Relaxed crystal structures

Ga3S4 (Fd-3m), relaxed in r2SCAN:
{"group": "Fd-3m", "origin": 2, "cell": {"a": 10.225}, "sites": [["Ga", "8a", 0.125, 0.125, 0.125], ["Ga", "16d", 0.5, 0.5, 0.5], ["S", "32e", 0.256, 0.256, 0.256]]}

Al3S4 (Fd-3m), relaxed in r2SCAN:
{"group": "Fd-3m", "origin": 2, "cell": {"a": 10.022}, "sites": [["Al", "8a", 0.125, 0.125, 0.125], ["Al", "16d", 0.5, 0.5, 0.5], ["S", "32e", 0.257, 0.257, 0.257]]}

In3S4 (P-43m), relaxed in r2SCAN:
{"group": "P-43m", "cell": {"a": 5.797}, "sites": [["In", "3c", 0, 0.5, 0.5], ["S", "4e", 0.2418, 0.2418, 0.2418]]}

CdIn2S4 (P-42m), relaxed in r2SCAN:
{"group": "P-42m", "cell": {"a": 5.593, "c": 5.831}, "sites": [["Cd", "1d", 0.5, 0.5, 0], ["In", "2f", 0.5, 0, 0.5], ["S", "4n", 0.2331, 0.2331, 0.2436]]}

Sn3S4 (Pm-3m), relaxed in r2SCAN:
{"group": "Pm-3m", "cell": {"a": 5.495}, "sites": [["Sn", "3c", 0, 0.5, 0.5], ["S", "1b", 0.5, 0.5, 0.5], ["S", "3d", 0.5, 0, 0]]}

In3S4 (I-43d), relaxed in r2SCAN:
{"group": "I-43d", "cell": {"a": 8.544}, "sites": [["In", "12a", 0.375, 0, 0.25], ["S", "16c", 0.0346, 0.0346, 0.0346]]}

Ga3S4 (P-3m1), relaxed in r2SCAN:
{"group": "P-3m1", "cell": {"a": 3.697, "c": 12.585}, "sites": [["Ga", "1b", 0, 0, 0.5], ["Ga", "2d", "1/3", "2/3", 0.2126], ["S", "2d", "1/3", "2/3", 0.3897], ["S", "2d", "1/3", "2/3", 0.8644]]}

Sc3S4 (Pm-3m), relaxed in r2SCAN:
{"group": "Pm-3m", "cell": {"a": 5.157}, "sites": [["Sc", "3c", 0, 0.5, 0.5], ["S", "1b", 0.5, 0.5, 0.5], ["S", "3d", 0.5, 0, 0]]}
